Relaxed structures: Pnnm FeAs2(010) on Pbcn MgTe2O5(110)

5 cells of FeAs2(010) on 1 of MgTe2O5(110), with [101] along [001]; the film is strained by +4.5% and −3.0% in the plane and −0.1% along its normal. The learned potential PET-MAD placed the film on the substrate, for up to three pairs of terminations. DFT then relaxed up to 6 Å on each side of the interface, with the rest of the substrate held and the rest of the film rigid, and the same atoms of each slab alone.

The strained slab of Pnnm FeAs2(010) alone (80 As and 40 Fe atoms), relaxed in r2SCAN+rVV10:
120
Lattice="5.9394 0 0 0 12.8125 0 0 0 35.84" pbc="T T F"
As 2.61 1.422 6.659
As 3.798 3.984 6.657
As 4.985 6.547 6.659
As 0.234 9.109 6.658
As 1.422 11.672 6.657
Fe 0.565 0.835 7.665
Fe 1.753 3.398 7.665
Fe 2.941 5.96 7.665
Fe 4.129 8.523 7.665
Fe 5.316 11.085 7.665
As 4.31 0.409 8.293
As 5.497 2.972 8.292
As 0.746 5.534 8.293
As 1.934 8.097 8.293
As 3.122 10.659 8.293
As 1.367 0.374 9.705
As 2.554 2.937 9.705
As 3.742 5.499 9.705
As 4.93 8.062 9.705
As 0.179 10.624 9.705
Fe 3.49 0.86 10.493
Fe 4.678 3.422 10.493
Fe 5.865 5.985 10.493
Fe 1.114 8.547 10.493
Fe 2.302 11.11 10.493
As 5.609 1.335 11.306
As 0.857 3.898 11.306
As 2.045 6.46 11.306
As 3.233 9.023 11.306
As 4.421 11.585 11.306
As 2.651 1.328 12.648
As 3.839 3.89 12.648
As 5.026 6.453 12.648
As 0.275 9.015 12.648
As 1.463 11.578 12.648
Fe 0.521 0.854 13.461
Fe 1.709 3.417 13.461
Fe 2.897 5.979 13.461
Fe 4.085 8.542 13.461
Fe 5.273 11.104 13.461
As 4.338 0.397 14.274
As 5.526 2.959 14.274
As 0.774 5.522 14.274
As 1.962 8.084 14.274
As 3.15 10.647 14.274
As 1.37 0.397 15.619
As 2.558 2.96 15.619
As 3.746 5.522 15.619
As 4.934 8.085 15.619
As 0.182 10.648 15.619
Fe 3.493 0.859 16.433
Fe 4.681 3.421 16.433
Fe 5.869 5.984 16.433
Fe 1.117 8.546 16.433
Fe 2.305 11.109 16.433
As 5.621 1.325 17.247
As 0.869 3.887 17.247
As 2.057 6.45 17.247
As 3.245 9.012 17.247
As 4.433 11.575 17.247
As 2.651 1.328 18.593
As 3.839 3.89 18.593
As 5.026 6.453 18.593
As 0.275 9.015 18.593
As 1.463 11.578 18.593
Fe 0.521 0.854 19.406
Fe 1.709 3.417 19.406
Fe 2.897 5.979 19.406
Fe 4.085 8.542 19.406
Fe 5.273 11.104 19.406
As 4.338 0.397 20.22
As 5.526 2.959 20.22
As 0.774 5.522 20.22
As 1.962 8.084 20.22
As 3.15 10.647 20.22
As 1.37 0.397 21.564
As 2.558 2.96 21.564
As 3.746 5.522 21.564
As 4.934 8.085 21.564
As 0.182 10.648 21.564
Fe 3.493 0.859 22.379
Fe 4.681 3.421 22.379
Fe 5.869 5.984 22.379
Fe 1.117 8.546 22.379
Fe 2.305 11.109 22.379
As 5.621 1.325 23.192
As 0.869 3.887 23.192
As 2.057 6.45 23.192
As 3.245 9.012 23.192
As 4.433 11.575 23.192
As 2.635 1.343 24.516
As 3.823 3.905 24.516
As 5.011 6.468 24.516
As 0.26 9.03 24.516
As 1.448 11.593 24.516
Fe 0.526 0.858 25.329
Fe 1.714 3.42 25.329
Fe 2.902 5.983 25.329
Fe 4.09 8.545 25.329
Fe 5.277 11.108 25.329
As 4.341 0.386 26.103
As 5.529 2.948 26.103
As 0.778 5.511 26.103
As 1.966 8.073 26.103
As 3.153 10.636 26.103
As 1.397 0.399 27.505
As 2.585 2.961 27.505
As 3.773 5.524 27.505
As 4.961 8.086 27.505
As 0.209 10.649 27.505
Fe 3.564 0.843 28.174
Fe 4.752 3.406 28.174
Fe 0 5.968 28.174
Fe 1.188 8.531 28.174
Fe 2.376 11.093 28.174
As 5.617 1.413 29.112
As 0.865 3.975 29.112
As 2.053 6.538 29.112
As 3.241 9.1 29.112
As 4.429 11.663 29.112
